Relaxed crystal structures

Ba8Sr8Ca7GdTaMo7O48 (P1), relaxed in r2SCAN:
{"group": "P1", "cell": {"a": 11.732, "b": 11.782, "c": 11.806, "alpha": 59.93, "beta": 59.77, "gamma": 60.01}, "sites": [["Gd", "1a", 0.2488, 0.2494, 0.2541], ["Ta", "1a", -0.0008, -0.0016, 0.5026], ["Ca", "1a", 0.2492, 0.25, 0.754], ["Ca", "1a", 0.7496, 0.749, 0.2535], ["Ca", "1a", 0.7491, 0.7495, 0.7535], ["Ca", "1a", 0.7486, 0.2493, 0.2478], ["Ca", "1a", 0.7486, 0.2496, 0.7473], ["Ca", "1a", 0.2483, 0.7497, 0.2473], ["Ca", "1a", 0.2488, 0.7503, 0.7469], ["Mo", "1a", 0.0001, 0.0003, 0.0007], ["Mo", "1a", 0.5013, 0.5025, -0.0011], ["Mo", "1a", 0.5003, 0.5004, 0.5002], ["Mo", "1a", 0.5026, -0.0019, -0.0021], ["Mo", "1a", 0.5021, -0.0005, 0.4999], ["Mo", "1a", -0.0014, 0.5005, -0.0029], ["Mo", "1a", -0.0014, 0.5013, 0.5002], ["Ba", "1a", 0.1248, 0.1212, 0.1211], ["Ba", "1a", 0.1238, 0.1209, 0.623], ["Ba", "1a", 0.6248, 0.6236, 0.1217], ["Ba", "1a", 0.6247, 0.6241, 0.6177], ["Ba", "1a", 0.6289, 0.1209, 0.1304], ["Ba", "1a", 0.6275, 0.125, 0.6302], ["Ba", "1a", 0.1232, 0.6271, 0.1294], ["Ba", "1a", 0.1266, 0.6257, 0.6293], ["Sr", "1a", 0.37, 0.3794, 0.397], ["Sr", "1a", 0.371, 0.3823, 0.8907], ["Sr", "1a", 0.8722, 0.8822, 0.3951], ["Sr", "1a", 0.873, 0.882, 0.8889], ["Sr", "1a", 0.8683, 0.3758, 0.3575], ["Sr", "1a", 0.871, 0.375, 0.8555], ["Sr", "1a", 0.3663, 0.8759, 0.3588], ["Sr", "1a", 0.3674, 0.883, 0.8555], ["O", "1a", 0.8862, 0.0739, 0.1498], ["O", "1a", 0.1192, 0.9092, 0.861], ["O", "1a", 0.1487, 0.8885, 0.0766], ["O", "1a", 0.8645, 0.1138, 0.906], ["O", "1a", 0.0772, 0.1496, 0.8911], ["O", "1a", 0.9087, 0.8636, 0.1024], ["O", "1a", 0.8809, 0.0758, 0.6567], ["O", "1a", 0.1237, 0.9095, 0.3542], ["O", "1a", 0.1545, 0.8872, 0.5783], ["O", "1a", 0.8582, 0.1132, 0.4059], ["O", "1a", 0.0767, 0.1593, 0.3882], ["O", "1a", 0.9106, 0.8541, 0.6073], ["O", "1a", 0.3857, 0.5703, 0.1517], ["O", "1a", 0.6205, 0.4131, 0.8581], ["O", "1a", 0.6503, 0.3914, 0.0739], ["O", "1a", 0.3636, 0.6074, 0.908], ["O", "1a", 0.5706, 0.6548, 0.8931], ["O", "1a", 0.4134, 0.3576, 0.1035], ["O", "1a", 0.3868, 0.5752, 0.6491], ["O", "1a", 0.6187, 0.4108, 0.3595], ["O", "1a", 0.648, 0.3904, 0.5769], ["O", "1a", 0.3646, 0.6099, 0.4057], ["O", "1a", 0.5756, 0.6508, 0.3907], ["O", "1a", 0.4102, 0.3625, 0.6051], ["O", "1a", 0.3622, 0.1073, 0.1246], ["O", "1a", 0.6492, 0.89, 0.8839], ["O", "1a", 0.6212, 0.9094, 0.1087], ["O", "1a", 0.3861, 0.0746, 0.8903], ["O", "1a", 0.5716, 0.1521, 0.8862], ["O", "1a", 0.4124, 0.8607, 0.1214], ["O", "1a", 0.3646, 0.1103, 0.6192], ["O", "1a", 0.6491, 0.8893, 0.3852], ["O", "1a", 0.6206, 0.9121, 0.6087], ["O", "1a", 0.385, 0.0739, 0.389], ["O", "1a", 0.5724, 0.1525, 0.3802], ["O", "1a", 0.4118, 0.8622, 0.6243], ["O", "1a", 0.8661, 0.6063, 0.1211], ["O", "1a", 0.149, 0.3896, 0.8856], ["O", "1a", 0.125, 0.4088, 0.1093], ["O", "1a", 0.8849, 0.5724, 0.8907], ["O", "1a", 0.0742, 0.6501, 0.8836], ["O", "1a", 0.9127, 0.3607, 0.1235], ["O", "1a", 0.8621, 0.6076, 0.6209], ["O", "1a", 0.1529, 0.389, 0.3822], ["O", "1a", 0.1203, 0.4106, 0.6086], ["O", "1a", 0.8881, 0.5716, 0.389], ["O", "1a", 0.0731, 0.6512, 0.3827], ["O", "1a", 0.9122, 0.3608, 0.6225]]}

Ba8Sr7Ca8GdTaMo7O48 (P1), relaxed in r2SCAN:
{"group": "P1", "cell": {"a": 11.688, "b": 11.745, "c": 11.809, "alpha": 59.98, "beta": 59.78, "gamma": 60.01}, "sites": [["Gd", "1a", 0.3626, 0.3863, 0.4088], ["Ta", "1a", 0, 0.0005, 0.5011], ["Ca", "1a", 0.2507, 0.2505, 0.2544], ["Ca", "1a", 0.2489, 0.2492, 0.7561], ["Ca", "1a", 0.7481, 0.7496, 0.2544], ["Ca", "1a", 0.747, 0.7502, 0.7542], ["Ca", "1a", 0.7442, 0.2492, 0.2485], ["Ca", "1a", 0.7509, 0.251, 0.7466], ["Ca", "1a", 0.2494, 0.7479, 0.2459], ["Ca", "1a", 0.2493, 0.7483, 0.7479], ["Mo", "1a", -0.0006, -0.0004, 0.0008], ["Mo", "1a", 0.5019, 0.4978, 0.0018], ["Mo", "1a", 0.5024, 0.4993, 0.4997], ["Mo", "1a", 0.5005, -0.0001, -0.0008], ["Mo", "1a", 0.4972, 0.0038, 0.4978], ["Mo", "1a", -0.0012, 0.5, 0], ["Mo", "1a", 0.004, 0.5003, 0.4961], ["Ba", "1a", 0.1238, 0.1225, 0.1227], ["Ba", "1a", 0.1264, 0.1184, 0.6186], ["Ba", "1a", 0.6261, 0.6251, 0.1182], ["Ba", "1a", 0.6258, 0.6265, 0.6196], ["Ba", "1a", 0.626, 0.1211, 0.1303], ["Ba", "1a", 0.6304, 0.1201, 0.6336], ["Ba", "1a", 0.1239, 0.6242, 0.1288], ["Ba", "1a", 0.1212, 0.6294, 0.6332], ["Sr", "1a", 0.3672, 0.3753, 0.8986], ["Sr", "1a", 0.8748, 0.8837, 0.3942], ["Sr", "1a", 0.8711, 0.8827, 0.8885], ["Sr", "1a", 0.8746, 0.3687, 0.3521], ["Sr", "1a", 0.8734, 0.3756, 0.8591], ["Sr", "1a", 0.3598, 0.886, 0.3539], ["Sr", "1a", 0.3656, 0.8836, 0.8559], ["O", "1a", 0.8851, 0.073, 0.1504], ["O", "1a", 0.1187, 0.91, 0.8595], ["O", "1a", 0.1492, 0.8863, 0.0762], ["O", "1a", 0.8629, 0.1135, 0.9074], ["O", "1a", 0.0771, 0.1492, 0.8924], ["O", "1a", 0.9089, 0.8616, 0.1021], ["O", "1a", 0.8824, 0.0784, 0.655], ["O", "1a", 0.1223, 0.9071, 0.355], ["O", "1a", 0.1545, 0.8832, 0.5793], ["O", "1a", 0.8577, 0.1163, 0.4039], ["O", "1a", 0.0805, 0.1548, 0.3879], ["O", "1a", 0.9055, 0.8585, 0.608], ["O", "1a", 0.3897, 0.5504, 0.1698], ["O", "1a", 0.6236, 0.4188, 0.8529], ["O", "1a", 0.655, 0.3881, 0.0696], ["O", "1a", 0.363, 0.613, 0.9097], ["O", "1a", 0.5654, 0.6567, 0.9015], ["O", "1a", 0.4156, 0.3595, 0.0933], ["O", "1a", 0.3849, 0.5663, 0.6524], ["O", "1a", 0.6186, 0.4133, 0.3565], ["O", "1a", 0.65, 0.3913, 0.5732], ["O", "1a", 0.3589, 0.5956, 0.4093], ["O", "1a", 0.5643, 0.6559, 0.3923], ["O", "1a", 0.4157, 0.3542, 0.5962], ["O", "1a", 0.3647, 0.1095, 0.1197], ["O", "1a", 0.6485, 0.8902, 0.8842], ["O", "1a", 0.621, 0.9077, 0.1098], ["O", "1a", 0.3859, 0.0755, 0.8899], ["O", "1a", 0.5757, 0.1518, 0.8838], ["O", "1a", 0.4107, 0.8608, 0.1218], ["O", "1a", 0.3607, 0.1112, 0.6201], ["O", "1a", 0.652, 0.8991, 0.3791], ["O", "1a", 0.6213, 0.9145, 0.6036], ["O", "1a", 0.3865, 0.0676, 0.3899], ["O", "1a", 0.5496, 0.1753, 0.3804], ["O", "1a", 0.4126, 0.8625, 0.6232], ["O", "1a", 0.8632, 0.6056, 0.1246], ["O", "1a", 0.1476, 0.3904, 0.8844], ["O", "1a", 0.12, 0.408, 0.1106], ["O", "1a", 0.8837, 0.5766, 0.8908], ["O", "1a", 0.074, 0.6506, 0.8863], ["O", "1a", 0.909, 0.361, 0.1205], ["O", "1a", 0.8709, 0.6022, 0.6224], ["O", "1a", 0.1677, 0.3901, 0.3817], ["O", "1a", 0.1403, 0.4147, 0.5952], ["O", "1a", 0.8912, 0.5648, 0.3903], ["O", "1a", 0.0697, 0.6555, 0.378], ["O", "1a", 0.9225, 0.3577, 0.6232]]}

Ba8Sr7Ca8EuMo8O48 (P1), relaxed in r2SCAN:
{"group": "P1", "cell": {"a": 11.694, "b": 11.748, "c": 11.784, "alpha": 59.96, "beta": 59.8, "gamma": 60.03}, "sites": [["Eu", "1a", 0.3677, 0.3827, 0.4012], ["Ca", "1a", 0.2494, 0.25, 0.2543], ["Ca", "1a", 0.2483, 0.2492, 0.7554], ["Ca", "1a", 0.7486, 0.7495, 0.2547], ["Ca", "1a", 0.7479, 0.75, 0.7542], ["Ca", "1a", 0.7472, 0.2496, 0.2475], ["Ca", "1a", 0.7491, 0.2503, 0.7471], ["Ca", "1a", 0.2489, 0.7491, 0.247], ["Ca", "1a", 0.249, 0.7494, 0.7477], ["Mo", "1a", -0.0001, 0.0001, 0.0009], ["Mo", "1a", 0, 0.0005, 0.5007], ["Mo", "1a", 0.5005, 0.4995, 0.0014], ["Mo", "1a", 0.5001, 0.4999, 0.5006], ["Mo", "1a", 0.5002, 0.0001, -0.0009], ["Mo", "1a", 0.4991, 0.0018, 0.4981], ["Mo", "1a", -0.0003, 0.5002, -0.0006], ["Mo", "1a", 0.002, 0.5002, 0.4979], ["Ba", "1a", 0.1248, 0.1239, 0.1202], ["Ba", "1a", 0.1258, 0.1228, 0.6197], ["Ba", "1a", 0.6254, 0.6238, 0.1195], ["Ba", "1a", 0.6254, 0.6242, 0.6194], ["Ba", "1a", 0.6251, 0.1235, 0.1308], ["Ba", "1a", 0.6258, 0.1233, 0.632], ["Ba", "1a", 0.1254, 0.6234, 0.1309], ["Ba", "1a", 0.1241, 0.6249, 0.6323], ["Sr", "1a", 0.3698, 0.3789, 0.8953], ["Sr", "1a", 0.8708, 0.8798, 0.3951], ["Sr", "1a", 0.8697, 0.8794, 0.8954], ["Sr", "1a", 0.8699, 0.3781, 0.3544], ["Sr", "1a", 0.8701, 0.3794, 0.8559], ["Sr", "1a", 0.3688, 0.8801, 0.3548], ["Sr", "1a", 0.3691, 0.8799, 0.855], ["O", "1a", 0.8855, 0.0727, 0.1517], ["O", "1a", 0.1196, 0.911, 0.859], ["O", "1a", 0.1498, 0.889, 0.0758], ["O", "1a", 0.8631, 0.11, 0.907], ["O", "1a", 0.0734, 0.1521, 0.8927], ["O", "1a", 0.9108, 0.8609, 0.1039], ["O", "1a", 0.886, 0.0739, 0.6508], ["O", "1a", 0.1197, 0.9105, 0.3594], ["O", "1a", 0.1492, 0.8892, 0.5764], ["O", "1a", 0.8632, 0.1107, 0.4064], ["O", "1a", 0.0743, 0.152, 0.392], ["O", "1a", 0.9098, 0.8622, 0.6043], ["O", "1a", 0.3868, 0.5655, 0.1579], ["O", "1a", 0.6208, 0.413, 0.8571], ["O", "1a", 0.6514, 0.3887, 0.074], ["O", "1a", 0.3631, 0.6121, 0.9075], ["O", "1a", 0.5717, 0.6534, 0.8951], ["O", "1a", 0.4118, 0.3608, 0.1001], ["O", "1a", 0.3848, 0.5723, 0.6515], ["O", "1a", 0.619, 0.4107, 0.3587], ["O", "1a", 0.6498, 0.3892, 0.5755], ["O", "1a", 0.3613, 0.607, 0.4078], ["O", "1a", 0.5723, 0.6526, 0.3919], ["O", "1a", 0.4113, 0.3589, 0.6037], ["O", "1a", 0.3635, 0.1096, 0.1201], ["O", "1a", 0.6495, 0.8899, 0.8845], ["O", "1a", 0.6202, 0.9099, 0.1101], ["O", "1a", 0.3857, 0.0733, 0.8902], ["O", "1a", 0.5743, 0.1519, 0.8825], ["O", "1a", 0.4108, 0.8608, 0.1238], ["O", "1a", 0.3623, 0.11, 0.6205], ["O", "1a", 0.6503, 0.8929, 0.3826], ["O", "1a", 0.6208, 0.9121, 0.6077], ["O", "1a", 0.3852, 0.0715, 0.3899], ["O", "1a", 0.5661, 0.1594, 0.3818], ["O", "1a", 0.4112, 0.8616, 0.6231], ["O", "1a", 0.8631, 0.6095, 0.1207], ["O", "1a", 0.149, 0.3895, 0.8854], ["O", "1a", 0.1189, 0.4098, 0.1114], ["O", "1a", 0.8854, 0.5744, 0.8897], ["O", "1a", 0.0741, 0.6516, 0.8832], ["O", "1a", 0.9097, 0.3614, 0.1231], ["O", "1a", 0.8654, 0.6083, 0.6205], ["O", "1a", 0.1557, 0.3899, 0.3837], ["O", "1a", 0.1259, 0.4119, 0.6061], ["O", "1a", 0.8878, 0.5709, 0.3894], ["O", "1a", 0.0725, 0.6539, 0.3809], ["O", "1a", 0.9144, 0.36, 0.6233]]}

Ba8Sr7Ca8EuMo8O48 (P1), relaxed in HSEsol:
{"group": "P1", "cell": {"a": 11.573, "b": 11.628, "c": 11.663, "alpha": 59.93, "beta": 59.76, "gamma": 60.01}, "sites": [["Eu", "1a", 0.3686, 0.3807, 0.398], ["Ca", "1a", 0.249, 0.2496, 0.2541], ["Ca", "1a", 0.2486, 0.2493, 0.7543], ["Ca", "1a", 0.7486, 0.7495, 0.2542], ["Ca", "1a", 0.7485, 0.7496, 0.7541], ["Ca", "1a", 0.7479, 0.2496, 0.2472], ["Ca", "1a", 0.7488, 0.2496, 0.7471], ["Ca", "1a", 0.2487, 0.7492, 0.247], ["Ca", "1a", 0.2487, 0.7495, 0.7471], ["Mo", "1a", 0.0001, 0, 0.0006], ["Mo", "1a", 0.0002, 0.0002, 0.5006], ["Mo", "1a", 0.5004, 0.4999, 0.0006], ["Mo", "1a", 0.5004, 0.5, 0.5004], ["Mo", "1a", 0.5003, 0, -0.0016], ["Mo", "1a", 0.4999, 0.0004, 0.4983], ["Mo", "1a", 0.0001, 0.5001, -0.0015], ["Mo", "1a", 0.0007, 0.5001, 0.4981], ["Ba", "1a", 0.1253, 0.1234, 0.1195], ["Ba", "1a", 0.1257, 0.1233, 0.6192], ["Ba", "1a", 0.6254, 0.6233, 0.1193], ["Ba", "1a", 0.6256, 0.6235, 0.6193], ["Ba", "1a", 0.6252, 0.1234, 0.1313], ["Ba", "1a", 0.6255, 0.1232, 0.6312], ["Ba", "1a", 0.1257, 0.6231, 0.1311], ["Ba", "1a", 0.1253, 0.6235, 0.6313], ["Sr", "1a", 0.3695, 0.3793, 0.8961], ["Sr", "1a", 0.8699, 0.8796, 0.396], ["Sr", "1a", 0.8695, 0.8794, 0.8962], ["Sr", "1a", 0.8697, 0.3789, 0.3538], ["Sr", "1a", 0.8696, 0.3793, 0.8544], ["Sr", "1a", 0.3692, 0.8797, 0.354], ["Sr", "1a", 0.3693, 0.8794, 0.8541], ["O", "1a", 0.8858, 0.0716, 0.1515], ["O", "1a", 0.1202, 0.9117, 0.8582], ["O", "1a", 0.15, 0.8898, 0.0747], ["O", "1a", 0.8632, 0.1093, 0.9073], ["O", "1a", 0.0725, 0.1524, 0.8929], ["O", "1a", 0.9122, 0.8603, 0.103], ["O", "1a", 0.886, 0.072, 0.6512], ["O", "1a", 0.1201, 0.9114, 0.3585], ["O", "1a", 0.1498, 0.8898, 0.5748], ["O", "1a", 0.8634, 0.1096, 0.407], ["O", "1a", 0.073, 0.1522, 0.3927], ["O", "1a", 0.9117, 0.8608, 0.6031], ["O", "1a", 0.3863, 0.5698, 0.1528], ["O", "1a", 0.6206, 0.4122, 0.8577], ["O", "1a", 0.6505, 0.3897, 0.0741], ["O", "1a", 0.3634, 0.6101, 0.907], ["O", "1a", 0.5723, 0.6527, 0.8933], ["O", "1a", 0.4122, 0.3606, 0.1015], ["O", "1a", 0.3856, 0.5716, 0.6513], ["O", "1a", 0.6205, 0.4116, 0.3582], ["O", "1a", 0.6499, 0.39, 0.5748], ["O", "1a", 0.363, 0.6084, 0.4072], ["O", "1a", 0.5722, 0.6526, 0.3928], ["O", "1a", 0.4122, 0.3598, 0.6032], ["O", "1a", 0.3635, 0.1092, 0.1195], ["O", "1a", 0.6499, 0.89, 0.8846], ["O", "1a", 0.6205, 0.9113, 0.109], ["O", "1a", 0.3859, 0.0717, 0.8905], ["O", "1a", 0.5728, 0.1523, 0.8816], ["O", "1a", 0.412, 0.8603, 0.1238], ["O", "1a", 0.3632, 0.1085, 0.6204], ["O", "1a", 0.6502, 0.891, 0.3839], ["O", "1a", 0.6207, 0.9115, 0.6084], ["O", "1a", 0.3858, 0.0712, 0.3903], ["O", "1a", 0.5703, 0.1544, 0.3819], ["O", "1a", 0.4122, 0.8604, 0.6232], ["O", "1a", 0.8633, 0.6091, 0.1198], ["O", "1a", 0.1497, 0.3899, 0.8848], ["O", "1a", 0.12, 0.4111, 0.1094], ["O", "1a", 0.8858, 0.5721, 0.8902], ["O", "1a", 0.0728, 0.6522, 0.8819], ["O", "1a", 0.9116, 0.3606, 0.1234], ["O", "1a", 0.8642, 0.6086, 0.6199], ["O", "1a", 0.1511, 0.3902, 0.3842], ["O", "1a", 0.1222, 0.4116, 0.6077], ["O", "1a", 0.8861, 0.5713, 0.3904], ["O", "1a", 0.0721, 0.6531, 0.3812], ["O", "1a", 0.9129, 0.3602, 0.6236]]}

Ba8Sr8Ca7GdMo8O47N (P1), relaxed in r2SCAN:
{"group": "P1", "cell": {"a": 11.71, "b": 11.789, "c": 11.815, "alpha": 59.74, "beta": 59.9, "gamma": 60.09}, "sites": [["Gd", "1a", 0.2478, 0.2507, 0.2557], ["N", "1a", 0.8847, 0.0806, 0.1461], ["Ca", "1a", 0.2506, 0.2489, 0.7532], ["Ca", "1a", 0.7498, 0.75, 0.2537], ["Ca", "1a", 0.7469, 0.7503, 0.7555], ["Ca", "1a", 0.7442, 0.254, 0.2508], ["Ca", "1a", 0.7484, 0.2497, 0.7489], ["Ca", "1a", 0.2475, 0.7516, 0.2471], ["Ca", "1a", 0.2498, 0.7493, 0.7452], ["Mo", "1a", -0.0099, 0.006, 0.0141], ["Mo", "1a", -0.0016, -0.001, 0.5019], ["Mo", "1a", 0.5009, 0.5048, -0.0012], ["Mo", "1a", 0.5, 0.5012, 0.5008], ["Mo", "1a", 0.5041, -0.0011, -0.0029], ["Mo", "1a", 0.503, -0.0001, 0.499], ["Mo", "1a", -0.0024, 0.5002, -0.0025], ["Mo", "1a", -0.0019, 0.5017, 0.5011], ["Ba", "1a", 0.1277, 0.1232, 0.1171], ["Ba", "1a", 0.1209, 0.1174, 0.6343], ["Ba", "1a", 0.6229, 0.6271, 0.1211], ["Ba", "1a", 0.6257, 0.6227, 0.6203], ["Ba", "1a", 0.6269, 0.1247, 0.1284], ["Ba", "1a", 0.6245, 0.1252, 0.6318], ["Ba", "1a", 0.1242, 0.6333, 0.1241], ["Ba", "1a", 0.1261, 0.6232, 0.6299], ["Sr", "1a", 0.3678, 0.3821, 0.3944], ["Sr", "1a", 0.3687, 0.3811, 0.8956], ["Sr", "1a", 0.8712, 0.8788, 0.3954], ["Sr", "1a", 0.8844, 0.882, 0.8928], ["Sr", "1a", 0.8684, 0.3797, 0.3564], ["Sr", "1a", 0.8739, 0.3681, 0.8613], ["Sr", "1a", 0.372, 0.8791, 0.355], ["Sr", "1a", 0.3519, 0.8866, 0.8569], ["O", "1a", 0.1238, 0.8995, 0.8547], ["O", "1a", 0.1491, 0.8854, 0.0788], ["O", "1a", 0.8641, 0.1105, 0.9035], ["O", "1a", 0.086, 0.1449, 0.8824], ["O", "1a", 0.9093, 0.859, 0.1048], ["O", "1a", 0.8861, 0.0757, 0.6482], ["O", "1a", 0.1146, 0.9124, 0.3595], ["O", "1a", 0.1494, 0.8901, 0.5731], ["O", "1a", 0.8607, 0.1113, 0.4099], ["O", "1a", 0.0754, 0.1534, 0.3887], ["O", "1a", 0.9108, 0.8602, 0.6066], ["O", "1a", 0.3851, 0.5752, 0.1496], ["O", "1a", 0.6208, 0.4099, 0.8626], ["O", "1a", 0.649, 0.3959, 0.075], ["O", "1a", 0.366, 0.6038, 0.9056], ["O", "1a", 0.5679, 0.6582, 0.8911], ["O", "1a", 0.41, 0.3602, 0.1093], ["O", "1a", 0.3864, 0.5713, 0.6509], ["O", "1a", 0.6206, 0.4144, 0.3584], ["O", "1a", 0.649, 0.3896, 0.577], ["O", "1a", 0.3638, 0.6119, 0.406], ["O", "1a", 0.5743, 0.6525, 0.3931], ["O", "1a", 0.4119, 0.3616, 0.6013], ["O", "1a", 0.362, 0.1139, 0.1215], ["O", "1a", 0.6511, 0.8902, 0.8863], ["O", "1a", 0.6167, 0.9108, 0.1133], ["O", "1a", 0.3878, 0.0735, 0.8901], ["O", "1a", 0.572, 0.1533, 0.8847], ["O", "1a", 0.4084, 0.8655, 0.1256], ["O", "1a", 0.3673, 0.1066, 0.6206], ["O", "1a", 0.6496, 0.8922, 0.3825], ["O", "1a", 0.6261, 0.9128, 0.6039], ["O", "1a", 0.384, 0.0755, 0.3886], ["O", "1a", 0.5698, 0.1558, 0.3802], ["O", "1a", 0.4152, 0.8606, 0.6193], ["O", "1a", 0.8659, 0.6077, 0.1192], ["O", "1a", 0.1474, 0.3865, 0.8879], ["O", "1a", 0.1233, 0.4096, 0.1106], ["O", "1a", 0.8831, 0.5705, 0.892], ["O", "1a", 0.076, 0.6469, 0.8791], ["O", "1a", 0.9128, 0.3592, 0.1263], ["O", "1a", 0.8638, 0.6116, 0.6193], ["O", "1a", 0.1487, 0.3895, 0.3841], ["O", "1a", 0.1219, 0.4108, 0.6078], ["O", "1a", 0.886, 0.5727, 0.3911], ["O", "1a", 0.0747, 0.6509, 0.3836], ["O", "1a", 0.9097, 0.363, 0.6263]]}

Ba8Sr8Ca7GdBiMo7O48 (P1), relaxed in r2SCAN:
{"group": "P1", "cell": {"a": 11.758, "b": 11.806, "c": 11.837, "alpha": 59.95, "beta": 59.8, "gamma": 60.01}, "sites": [["Gd", "1a", 0.2486, 0.2504, 0.2533], ["Bi", "1a", 0.0008, 0.0007, 0.0012], ["Ca", "1a", 0.2506, 0.2504, 0.7534], ["Ca", "1a", 0.7486, 0.7477, 0.2548], ["Ca", "1a", 0.7488, 0.75, 0.7534], ["Ca", "1a", 0.7473, 0.2512, 0.248], ["Ca", "1a", 0.7474, 0.2508, 0.7466], ["Ca", "1a", 0.2498, 0.7491, 0.2488], ["Ca", "1a", 0.2493, 0.749, 0.7459], ["Mo", "1a", -0.0014, -0.0011, 0.5019], ["Mo", "1a", 0.501, 0.503, -0.0013], ["Mo", "1a", 0.5007, 0.5003, 0.5001], ["Mo", "1a", 0.503, -0.0016, -0.0022], ["Mo", "1a", 0.5015, -0.0007, 0.5005], ["Mo", "1a", -0.0016, 0.5005, -0.0032], ["Mo", "1a", -0.0012, 0.5021, 0.5001], ["Ba", "1a", 0.1261, 0.122, 0.1177], ["Ba", "1a", 0.1235, 0.1245, 0.6224], ["Ba", "1a", 0.6244, 0.6247, 0.1201], ["Ba", "1a", 0.6255, 0.6235, 0.618], ["Ba", "1a", 0.6278, 0.1218, 0.1323], ["Ba", "1a", 0.6255, 0.1241, 0.6315], ["Ba", "1a", 0.126, 0.6257, 0.1299], ["Ba", "1a", 0.1262, 0.6238, 0.6306], ["Sr", "1a", 0.3693, 0.3805, 0.3956], ["Sr", "1a", 0.3718, 0.3813, 0.8927], ["Sr", "1a", 0.8706, 0.8793, 0.3921], ["Sr", "1a", 0.8717, 0.8809, 0.8959], ["Sr", "1a", 0.8698, 0.3781, 0.354], ["Sr", "1a", 0.8679, 0.3769, 0.8567], ["Sr", "1a", 0.3701, 0.879, 0.3571], ["Sr", "1a", 0.3679, 0.8803, 0.8546], ["O", "1a", 0.8772, 0.0752, 0.1674], ["O", "1a", 0.1292, 0.9082, 0.8468], ["O", "1a", 0.1655, 0.8825, 0.0778], ["O", "1a", 0.8505, 0.118, 0.9041], ["O", "1a", 0.0759, 0.1674, 0.8855], ["O", "1a", 0.9082, 0.8479, 0.1096], ["O", "1a", 0.8863, 0.0736, 0.6497], ["O", "1a", 0.1176, 0.912, 0.3606], ["O", "1a", 0.1484, 0.8902, 0.5754], ["O", "1a", 0.8632, 0.1154, 0.4092], ["O", "1a", 0.0778, 0.1524, 0.3908], ["O", "1a", 0.9105, 0.8617, 0.6032], ["O", "1a", 0.3878, 0.5711, 0.151], ["O", "1a", 0.6163, 0.4132, 0.8589], ["O", "1a", 0.6485, 0.3907, 0.0749], ["O", "1a", 0.3645, 0.6092, 0.9071], ["O", "1a", 0.5744, 0.6523, 0.892], ["O", "1a", 0.4098, 0.3601, 0.1052], ["O", "1a", 0.3867, 0.5719, 0.651], ["O", "1a", 0.6198, 0.4139, 0.3575], ["O", "1a", 0.6499, 0.3904, 0.5743], ["O", "1a", 0.3629, 0.6093, 0.4086], ["O", "1a", 0.5721, 0.6526, 0.3931], ["O", "1a", 0.4136, 0.3605, 0.6023], ["O", "1a", 0.3627, 0.1111, 0.1221], ["O", "1a", 0.6499, 0.8888, 0.8849], ["O", "1a", 0.6202, 0.9108, 0.1089], ["O", "1a", 0.3882, 0.0721, 0.8905], ["O", "1a", 0.5717, 0.1521, 0.8833], ["O", "1a", 0.412, 0.8628, 0.1264], ["O", "1a", 0.3648, 0.1064, 0.6219], ["O", "1a", 0.647, 0.8901, 0.3855], ["O", "1a", 0.6213, 0.911, 0.6088], ["O", "1a", 0.3833, 0.0774, 0.3891], ["O", "1a", 0.5714, 0.1524, 0.3841], ["O", "1a", 0.4135, 0.8606, 0.6189], ["O", "1a", 0.8639, 0.6051, 0.1211], ["O", "1a", 0.1511, 0.391, 0.8856], ["O", "1a", 0.121, 0.4079, 0.1131], ["O", "1a", 0.8861, 0.5734, 0.8886], ["O", "1a", 0.0736, 0.6499, 0.8835], ["O", "1a", 0.9126, 0.3609, 0.1216], ["O", "1a", 0.8638, 0.6103, 0.6194], ["O", "1a", 0.1506, 0.3888, 0.3824], ["O", "1a", 0.124, 0.4124, 0.604], ["O", "1a", 0.8876, 0.5716, 0.3904], ["O", "1a", 0.074, 0.6513, 0.383], ["O", "1a", 0.9111, 0.3634, 0.6237]]}
